Relaxed structures from a DFT study of interstitial Ni at the threading mixed (a+c) dislocation in GaN (P63mc)

They can include metastable forms and reference structures, such as a clean host or a free molecule. Learned potentials proposed many of the starting structures, and made any amorphous part.

The defect in the dipole's cell (Ga336N336Ni), relaxed in r2SCAN:
673
Lattice="19.2073 -19.3712 2.4399 18.9034 19.3712 -3.2153 0 0 10.3674" pbc="T T T"
N 21.726 9.211 -1.762
N 17.01 11.972 -1.8
N 23.36 11.991 -1.772
N 20.206 11.975 -1.715
N 15.686 14.815 -1.619
N 18.825 14.759 -1.574
N 21.973 14.758 -1.593
Ga 28.044 7.449 -1.515
Ga 13.715 10.123 -1.537
Ga 15.309 7.272 -1.37
Ga 26.459 10.161 -1.369
N 20.667 17.537 -1.371
N 17.5 17.569 -1.335
Ga 24.916 7.424 -1.206
Ga 16.921 10.098 -1.235
Ga 23.313 10.155 -1.166
Ga 15.412 12.926 -1.22
Ga 24.957 12.914 -1.168
Ga 26.616 4.72 -1.147
Ga 18.557 7.34 -1.13
Ga 21.762 7.385 -1.083
Ga 20.135 10.124 -1.121
Ga 18.621 12.889 -1.063
Ga 21.806 12.903 -1.053
Ga 23.5 4.653 -0.958
Ga 20.328 4.611 -0.925
Ga 17.277 15.69 -0.87
Ga 20.428 15.672 -0.873
Ga 28.586 2.093 -0.827
Ga 22.275 1.872 -0.67
Ga 25.425 1.936 -0.742
Ga 35.376 1.004 -0.559
Ga 32.209 1.255 -0.582
Ga 19.122 1.825 -0.648
Ga 19.124 18.456 -0.641
Ga 30.304 -0.506 -0.519
Ga 27.262 -0.744 -0.436
N 32.569 4.779 -0.373
N 7.085 4.641 -0.277
Ga 29.098 -3.355 -0.063
Ga 12.846 0.54 -0.132
Ga 34.17 3.784 -0.096
N 10.359 4.575 -0.11
N 8.86 7.389 -0.074
Ga 9.887 0.843 0.037
Ga 3.588 0.924 0.084
Ga 6.745 0.915 0.056
N 10.524 10.182 0.07
N 12.123 7.311 0.224
Ga 16.771 -3.8 0.296
Ga 5.451 3.698 0.275
Ga 8.659 3.666 0.337
N 29.551 4.804 0.253
N 13.73 4.397 0.412
Ga 7.209 6.469 0.447
N 27.98 7.473 0.424
N 13.757 10.114 0.439
Ga 11.93 3.573 0.561
Ga 10.428 6.41 0.64
N 15.342 7.259 0.604
N 26.411 10.185 0.575
N 12.2 -4.775 0.721
N 31.825 -4.499 0.686
Ga 31.184 4.089 0.711
N 24.893 7.42 0.739
N 16.936 10.109 0.732
Ga 15.391 -6.59 0.821
N 26.589 4.695 0.795
N 18.571 7.325 0.833
N 20.129 10.132 0.836
N 23.287 10.167 0.784
N 24.907 12.948 0.78
N 15.417 12.95 0.753
N 10.646 -7.44 0.882
Ga 31.405 -6.35 0.856
N 17.123 4.497 0.92
Ga 29.606 6.608 0.876
N 21.761 7.376 0.87
Ga 12.085 9.188 0.87
N 18.603 12.913 0.897
N 21.771 12.929 0.901
N 20.352 4.581 1.034
N 23.51 4.63 0.992
Ga 13.678 6.28 1.026
N 28.639 2.014 1.123
Ga 28.023 9.274 1.058
Ga 13.778 11.947 1.125
N 17.201 15.722 1.091
N 20.368 15.708 1.082
N 7.562 -7.389 1.242
Ga 13.84 -4.06 1.177
N 33.544 -1.671 1.159
N 25.46 1.897 1.215
Ga 15.304 9.136 1.218
Ga 12.277 -6.585 1.33
N 9.235 -4.668 1.272
N 15.995 1.641 1.336
N 19.147 1.781 1.31
N 22.304 1.84 1.286
Ga 26.503 6.536 1.303
Ga 24.887 9.249 1.345
N 19.068 18.494 1.313
N 30.296 -0.524 1.399
N 35.382 1.025 1.398
N 32.252 1.31 1.356
Ga 28.191 3.842 1.385
Ga 16.961 6.386 1.41
Ga 18.529 9.188 1.43
Ga 16.974 11.962 1.42
Ga 10.696 -9.242 1.497
N 6.185 -4.609 1.515
Ga 33.326 -3.58 1.464
N 27.29 -0.794 1.503
Ga 20.194 6.447 1.548
Ga 23.372 6.483 1.512
Ga 21.729 9.222 1.469
Ga 20.187 11.969 1.512
Ga 23.359 11.989 1.463
N 11.202 -1.986 1.562
N 21.039 -0.96 1.615
N 24.183 -0.911 1.554
Ga 15.583 3.514 1.57
Ga 21.941 14.744 1.638
Ga 15.555 14.777 1.578
N 8.07 -1.849 1.696
N 14.749 -1.365 1.689
N 17.875 -1.054 1.696
Ga 18.799 3.65 1.728
Ga 21.985 3.701 1.745
Ga 25.123 3.748 1.653
Ga 18.768 14.736 1.651
Ga 9.173 -6.506 1.784
N 26.1 -3.662 1.844
N 29.197 -3.453 1.802
N 4.92 -1.83 1.79
N 12.825 0.571 1.797
N 34.144 3.857 1.837
Ga 10.836 -3.823 1.85
N 22.958 -3.707 1.872
Ga 35.185 -0.85 1.862
Ga 32.106 -0.616 1.935
Ga 27.118 1.07 1.929
Ga 17.465 17.537 1.888
Ga 20.633 17.516 1.856
N 19.831 -3.748 1.979
N 3.61 0.945 2.038
N 6.768 0.942 2.01
N 9.901 0.885 1.988
Ga 20.781 0.914 2.041
Ga 23.939 0.96 1.989
Ga 30.358 1.464 2.006
N 23.076 -14.723 2.134
N 21.601 -6.492 2.146
N 24.791 -6.466 2.099
Ga 7.785 -3.707 2.148
Ga 17.65 0.833 2.081
N 19.91 -14.718 2.21
N 24.827 -11.971 2.241
N 23.259 -9.232 2.23
N 28.046 -6.417 2.222
N 16.747 -3.882 2.231
Ga 28.961 -1.625 2.205
Ga 14.646 0.578 2.237
Ga 33.856 2.003 2.163
N 5.474 3.719 2.232
N 21.629 -11.982 2.265
N 20.084 -9.253 2.34
N 26.48 -9.205 2.282
N 18.459 -6.542 2.347
Ga 4.667 -3.69 2.287
Ga 22.669 -1.836 2.318
Ga 25.82 -1.779 2.265
N 8.689 3.7 2.299
N 16.787 -14.661 2.404
N 18.473 -11.973 2.433
Ga 19.522 -1.883 2.402
Ga 12.874 -1.399 2.399
Ga 9.713 -1 2.391
N 7.226 6.48 2.407
Ga 16.372 -2.037 2.513
Ga 3.377 -0.919 2.53
Ga 6.539 -0.927 2.471
N 11.964 3.599 2.519
N 31.064 3.76 2.522
Ga 19.635 -18.443 2.578
N 16.931 -9.261 2.609
Ga 21.441 -4.627 2.639
Ga 24.581 -4.588 2.574
Ga 27.803 -4.49 2.573
N 10.462 6.427 2.607
Ga 21.486 -15.68 2.746
Ga 11.564 1.703 2.715
Ga 8.392 1.821 2.735
Ga 5.225 1.853 2.732
N 15.334 -11.94 2.753
Ga 23.218 -7.376 2.795
Ga 26.425 -7.325 2.828
N 15.332 -6.562 2.759
N 31.403 -6.443 2.816
Ga 18.361 -4.688 2.829
Ga 2.063 1.85 2.77
N 29.545 6.541 2.813
N 12.116 9.186 2.847
Ga 18.349 -15.667 2.867
Ga 20.064 -12.917 2.947
Ga 23.224 -12.906 2.851
Ga 21.69 -10.155 2.92
Ga 24.868 -10.125 2.885
Ga 20.073 -7.415 2.922
Ga 7.101 4.612 2.947
Ga 32.672 4.679 2.875
Ga 28.077 -10.121 3.009
N 13.785 -9.242 3.006
N 13.718 -3.775 2.995
N 13.737 6.292 3.005
N 27.973 9.243 2.998
Ga 18.547 -10.166 3.11
Ga 29.657 -7.312 3.112
Ga 10.362 4.532 3.104
Ga 8.839 7.366 3.146
N 13.761 12.02 3.079
Ga 16.938 -12.888 3.185
N 12.205 -11.896 3.196
Ga 16.959 -7.445 3.22
N 26.449 6.49 3.246
N 15.325 9.154 3.189
N 12.213 -6.527 3.269
Ga 15.305 -4.725 3.315
N 28.095 3.745 3.324
N 24.859 9.232 3.29
Ga 10.454 10.142 3.303
Ga 15.41 -10.147 3.443
N 10.639 -9.207 3.437
N 33.22 -3.575 3.426
N 16.985 6.374 3.375
Ga 12.08 7.29 3.434
N 18.538 9.192 3.391
N 21.721 9.214 3.422
N 16.976 11.995 3.388
N 23.354 11.993 3.412
Ga 31.643 -4.664 3.547
N 15.533 3.52 3.513
Ga 29.695 4.746 3.498
N 20.183 6.427 3.505
N 23.339 6.452 3.461
N 20.192 11.982 3.469
Ga 13.83 -12.804 3.596
N 25.061 3.692 3.598
Ga 13.758 4.415 3.645
N 18.776 14.763 3.609
N 21.955 14.76 3.591
N 15.512 14.851 3.557
Ga 13.837 -7.448 3.664
N 9.11 -6.462 3.727
N 18.761 3.621 3.687
N 21.938 3.66 3.698
Ga 28.043 7.449 3.668
Ga 13.693 10.131 3.668
N 10.736 -3.737 3.785
N 35.123 -0.834 3.811
Ga 15.304 7.277 3.817
Ga 26.457 10.162 3.815
N 20.656 17.537 3.811
N 17.48 17.573 3.845
Ga 12.266 -10.109 3.866
N 32.094 -0.618 3.872
N 23.881 0.908 3.945
N 27.064 1.001 3.887
N 30.292 1.336 3.943
Ga 16.909 10.11 3.948
Ga 12.349 -4.728 3.968
N 17.603 0.79 4.03
N 20.729 0.865 3.994
Ga 26.616 4.718 4.036
Ga 24.915 7.424 3.977
Ga 23.311 10.156 4.018
Ga 15.364 12.941 3.975
Ga 24.954 12.915 4.016
Ga 10.712 -7.418 4.128
N 7.713 -3.656 4.093
N 33.846 2.073 4.111
Ga 17.08 4.551 4.134
Ga 18.553 7.345 4.053
Ga 21.761 7.387 4.101
Ga 20.13 10.128 4.063
Ga 18.604 12.892 4.126
Ga 21.798 12.904 4.132
N 4.605 -3.648 4.237
N 25.773 -1.834 4.222
N 28.92 -1.717 4.159
N 14.607 0.55 4.17
Ga 23.501 4.651 4.225
N 22.617 -1.887 4.272
N 12.817 -1.323 4.334
N 9.651 -0.946 4.35
Ga 20.328 4.612 4.258
Ga 17.226 15.7 4.306
Ga 20.406 15.674 4.309
N 19.47 -1.939 4.356
Ga 33.477 -1.766 4.364
N 6.477 -0.879 4.427
Ga 25.433 1.926 4.441
Ga 28.59 2.084 4.357
N 19.651 -18.419 4.533
Ga 7.587 -7.388 4.484
Ga 9.263 -4.692 4.517
N 24.541 -4.632 4.53
N 27.733 -4.579 4.539
N 16.369 -2.117 4.463
N 3.319 -0.878 4.484
Ga 19.123 1.825 4.535
Ga 22.278 1.871 4.513
Ga 19.116 18.456 4.544
N 21.385 -4.672 4.589
Ga 35.348 0.969 4.614
Ga 32.206 1.231 4.597
Ga 15.974 1.717 4.559
N 21.5 -15.66 4.699
N 23.187 -7.397 4.75
Ga 27.293 -0.783 4.734
Ga 30.298 -0.534 4.656
N 11.5 1.79 4.673
N 2.011 1.889 4.723
N 5.179 1.895 4.687
N 8.351 1.871 4.691
N 18.349 -15.643 4.816
N 23.229 -12.894 4.805
N 24.866 -10.129 4.842
N 26.409 -7.358 4.793
N 18.279 -4.748 4.773
Ga 6.174 -4.623 4.752
Ga 11.149 -2.072 4.796
Ga 21.02 -0.921 4.843
Ga 24.169 -0.879 4.783
N 32.573 4.779 4.811
N 20.053 -12.905 4.896
N 21.67 -10.157 4.871
N 20.022 -7.439 4.869
Ga 8.038 -1.881 4.923
Ga 14.722 -1.283 4.928
Ga 17.858 -0.993 4.919
N 7.085 4.644 4.909
N 28.085 -10.143 4.976
Ga 4.889 -1.851 5.019
N 16.907 -12.869 5.126
N 18.508 -10.169 5.054
N 29.638 -7.388 5.067
Ga 22.942 -3.674 5.102
Ga 26.099 -3.63 5.064
Ga 29.225 -3.494 5.075
Ga 12.845 0.541 5.052
Ga 34.168 3.773 5.086
N 10.36 4.58 5.075
N 8.863 7.4 5.114
N 16.886 -7.478 5.162
Ga 19.821 -3.71 5.214
Ga 9.886 0.845 5.221
Ga 6.743 0.916 5.24
Ga 18.114 -17.503 5.294
Ga 24.767 -6.435 5.325
N 15.183 -4.818 5.251
N 30.922 -4.592 5.265
Ga 3.584 0.923 5.268
N 10.524 10.217 5.278
Ga 19.959 -14.755 5.446
Ga 23.11 -14.75 5.364
N 15.353 -10.167 5.384
Ga 21.599 -6.465 5.378
Ga 27.984 -6.384 5.433
N 29.551 4.807 5.436
N 12.125 7.326 5.408
N 13.762 -12.849 5.535
Ga 21.658 -11.992 5.499
Ga 24.834 -11.979 5.467
Ga 23.262 -9.219 5.46
Ga 26.459 -9.197 5.502
Ga 16.77 -3.799 5.48
Ga 5.451 3.7 5.459
Ga 8.66 3.669 5.521
Ga 16.859 -14.712 5.645
Ga 20.11 -9.243 5.578
N 13.76 -7.485 5.603
Ga 18.479 -6.514 5.588
N 13.729 4.404 5.596
Ga 7.211 6.475 5.634
N 27.981 7.474 5.608
N 13.74 10.183 5.635
Ga 18.523 -11.991 5.673
Ga 11.931 3.577 5.746
N 12.203 -10.14 5.805
Ga 31.226 -6.495 5.844
Ga 10.43 6.419 5.824
N 15.335 7.279 5.788
N 26.411 10.185 5.759
Ga 16.978 -9.272 5.851
N 12.198 -4.774 5.905
Ga 31.185 4.093 5.89
N 24.892 7.421 5.922
N 16.934 10.119 5.912
N 15.42 12.99 5.943
Ga 15.399 -11.977 5.995
Ga 15.39 -6.59 6.004
N 26.587 4.698 5.977
N 18.569 7.329 6.015
N 20.128 10.132 6.019
N 23.287 10.167 5.967
N 24.909 12.948 5.964
N 10.645 -7.44 6.066
N 17.12 4.503 6.103
Ga 29.607 6.61 6.059
N 21.76 7.376 6.053
Ga 12.088 9.212 6.056
N 18.605 12.917 6.084
N 21.773 12.929 6.084
Ga 13.842 -9.273 6.25
N 20.351 4.583 6.217
N 23.509 4.631 6.175
Ga 13.677 6.29 6.211
Ga 28.023 9.275 6.242
N 33.499 -1.674 6.324
N 28.638 2.024 6.307
Ga 13.715 12.078 6.295
N 17.253 15.741 6.257
N 20.387 15.711 6.261
Ga 12.273 -11.936 6.439
N 7.559 -7.389 6.426
Ga 13.839 -4.061 6.361
N 25.458 1.899 6.397
Ga 15.292 9.168 6.398
Ga 12.276 -6.586 6.514
N 9.232 -4.668 6.456
N 32.253 1.321 6.537
N 15.995 1.643 6.519
N 19.147 1.783 6.493
N 22.304 1.841 6.469
Ga 26.502 6.538 6.486
Ga 24.887 9.249 6.528
N 19.089 18.502 6.496
N 30.29 -0.495 6.581
N 35.374 1.03 6.571
Ga 28.189 3.849 6.566
Ga 16.957 6.395 6.593
Ga 18.525 9.192 6.613
Ga 16.968 11.968 6.602
Ga 23.36 11.988 6.646
Ga 10.695 -9.242 6.68
N 6.178 -4.609 6.699
N 11.201 -1.986 6.745
N 24.184 -0.909 6.737
N 27.285 -0.789 6.678
Ga 20.192 6.448 6.731
Ga 23.371 6.483 6.695
Ga 21.729 9.222 6.653
Ga 20.187 11.968 6.696
Ga 33.271 -3.503 6.847
N 21.04 -0.959 6.798
Ga 15.584 3.517 6.753
Ga 25.122 3.75 6.835
Ga 18.795 14.741 6.834
Ga 21.952 14.744 6.822
Ga 15.64 14.794 6.803
N 8.068 -1.848 6.879
N 14.749 -1.364 6.873
N 17.876 -1.053 6.879
Ga 18.797 3.653 6.912
Ga 21.984 3.702 6.928
Ga 9.171 -6.505 6.968
Ga 10.835 -3.823 7.034
N 26.121 -3.652 7.024
N 29.185 -3.391 6.984
N 4.915 -1.83 6.973
Ga 35.174 -0.839 7.031
N 12.825 0.572 6.981
N 34.144 3.859 7.02
Ga 20.646 17.517 7.04
N 22.965 -3.705 7.056
Ga 32.093 -0.591 7.125
Ga 27.115 1.078 7.104
Ga 17.492 17.548 7.072
N 18.058 -17.462 7.246
N 19.834 -3.748 7.163
N 3.608 0.945 7.222
N 6.767 0.943 7.194
N 9.9 0.886 7.172
Ga 20.78 0.914 7.224
Ga 23.937 0.962 7.172
Ga 30.362 1.496 7.189
N 23.075 -14.724 7.318
N 21.603 -6.491 7.33
N 24.794 -6.462 7.284
Ni 30.745 -4.438 7.279
Ga 7.781 -3.707 7.331
Ga 17.65 0.833 7.265
Ga 33.857 2.008 7.348
N 19.905 -14.724 7.394
N 21.628 -11.984 7.449
N 24.828 -11.968 7.425
N 23.26 -9.23 7.414
N 28.043 -6.387 7.402
N 16.749 -3.882 7.415
Ga 25.817 -1.771 7.447
Ga 28.946 -1.562 7.383
Ga 14.646 0.58 7.421
N 5.476 3.723 7.416
N 20.085 -9.253 7.524
N 26.483 -9.196 7.465
N 18.459 -6.542 7.531
Ga 4.658 -3.69 7.469
Ga 22.669 -1.834 7.501
N 8.69 3.703 7.483
N 16.784 -14.665 7.587
N 18.472 -11.975 7.617
Ga 19.522 -1.883 7.585
Ga 12.873 -1.398 7.582
Ga 9.712 -1 7.575
N 7.236 6.494 7.593
Ga 16.373 -2.036 7.697
Ga 3.372 -0.92 7.713
Ga 6.536 -0.927 7.655
N 11.964 3.601 7.704
N 31.062 3.759 7.701
Ga 19.625 -18.449 7.761
N 16.932 -9.261 7.793
N 31.379 -6.317 7.802
Ga 21.446 -4.626 7.822
Ga 24.589 -4.584 7.753
Ga 27.786 -4.478 7.772
N 10.466 6.434 7.79
Ga 21.483 -15.682 7.93
N 15.336 -11.941 7.936
N 15.333 -6.562 7.943
Ga 11.563 1.704 7.899
Ga 8.391 1.823 7.918
Ga 5.225 1.855 7.915
Ga 18.342 -15.677 8.049
Ga 23.224 -12.905 8.035
Ga 23.221 -7.373 7.98
Ga 26.435 -7.317 8.013
Ga 18.363 -4.688 8.013
Ga 2.062 1.851 7.953
N 29.546 6.542 7.996
N 12.13 9.194 8.027
Ga 20.063 -12.92 8.13
Ga 21.691 -10.155 8.104
Ga 24.871 -10.121 8.068
Ga 20.074 -7.415 8.106
Ga 7.105 4.62 8.13
Ga 32.672 4.677 8.059
Ga 28.082 -10.102 8.203
N 13.786 -9.243 8.19
N 13.72 -3.776 8.178
N 13.738 6.294 8.189
N 27.974 9.243 8.182
Ga 18.547 -10.168 8.293
Ga 29.708 -7.229 8.292
Ga 10.362 4.536 8.287
Ga 8.853 7.388 8.328
N 13.801 12.004 8.281
Ga 16.938 -12.891 8.368
N 12.206 -11.896 8.38
Ga 16.96 -7.445 8.403
N 26.449 6.492 8.429
N 15.343 9.143 8.367
N 12.214 -6.527 8.453
Ga 15.306 -4.725 8.498
N 28.095 3.751 8.506
N 24.861 9.232 8.474
Ga 10.503 10.211 8.469
Ga 15.412 -10.147 8.627
N 10.639 -9.207 8.621
N 16.989 6.369 8.558
N 23.34 6.452 8.644
Ga 12.081 7.297 8.616
N 18.548 9.184 8.574
N 15.533 3.52 8.696
Ga 29.696 4.748 8.683
N 20.186 6.424 8.688
Ga 13.833 -12.804 8.78
Ga 13.838 -7.448 8.847
N 33.405 -3.411 8.757
N 25.059 3.697 8.781
Ga 13.757 4.415 8.827
N 9.111 -6.463 8.91
N 18.762 3.62 8.87
N 21.938 3.66 8.881
Ga 12.268 -10.109 9.049
N 10.738 -3.738 8.968
N 35.188 -0.768 8.982
N 32.11 -0.595 9.063
N 23.878 0.911 9.128
N 27.055 1.019 9.063
N 30.295 1.355 9.13
Ga 12.351 -4.728 9.151
N 17.602 0.79 9.214
N 20.728 0.865 9.177
Ga 10.713 -7.418 9.311
Ga 31.661 -4.09 9.278
N 7.716 -3.656 9.276
N 28.891 -1.645 9.336
N 33.854 2.084 9.299
Ga 17.081 4.548 9.317
N 4.612 -3.648 9.419
N 25.767 -1.826 9.404
N 14.607 0.55 9.353
N 19.468 -1.939 9.539
N 22.614 -1.888 9.454
N 12.818 -1.324 9.517
N 9.653 -0.947 9.533
N 16.369 -2.117 9.646
Ga 33.575 -1.634 9.588
N 6.481 -0.879 9.61
N 19.647 -18.42 9.716
Ga 7.588 -7.388 9.668
Ga 9.266 -4.693 9.7
N 24.541 -4.631 9.708
N 27.736 -4.555 9.725
N 3.327 -0.876 9.666
Ga 15.974 1.717 9.742
N 21.385 -4.672 9.771
N 21.501 -15.66 9.883
N 23.197 -7.394 9.934
Ga 6.178 -4.624 9.935
N 11.5 1.789 9.856
N 2.018 1.892 9.905
N 5.182 1.894 9.869
N 8.352 1.87 9.874
N 18.348 -15.643 9.997
N 23.233 -12.89 9.989
N 24.877 -10.12 10.026
N 26.442 -7.339 9.979
N 18.279 -4.749 9.956
Ga 11.15 -2.073 9.98
Ga 21.018 -0.921 10.027
Ga 24.161 -0.875 9.969
N 20.055 -12.904 10.079
N 21.674 -10.155 10.054
N 20.026 -7.438 10.053
Ga 8.04 -1.882 10.107
Ga 14.722 -1.284 10.111
Ga 17.857 -0.993 10.102
N 18.51 -10.169 10.237
N 28.116 -10.1 10.167
Ga 4.894 -1.852 10.203
N 16.908 -12.868 10.309
N 16.888 -7.479 10.346
N 29.776 -7.238 10.28
Ga 22.939 -3.674 10.286
Ga 26.076 -3.619 10.262
N 15.184 -4.818 10.435
Ga 19.821 -3.71 10.398
Ga 18.111 -17.502 10.474
Ga 23.112 -14.748 10.547
Ga 24.781 -6.432 10.509
Ga 19.959 -14.755 10.628
N 15.353 -10.167 10.568
Ga 23.268 -9.217 10.643
Ga 21.603 -6.465 10.561
Ga 28.029 -6.364 10.627
N 13.762 -12.85 10.719
Ga 21.66 -11.991 10.682
Ga 24.839 -11.973 10.651
Ga 26.471 -9.184 10.688
Ga 16.859 -14.711 10.828
Ga 20.112 -9.243 10.761
N 13.761 -7.485 10.787
Ga 18.481 -6.514 10.772
Ga 18.524 -11.991 10.856
N 12.204 -10.14 10.988
Ga 16.979 -9.272 11.035
Ga 15.399 -11.978 11.178
Ga 13.843 -9.273 11.434
Ga 12.274 -11.935 11.623
N 18.077 -17.443 12.428
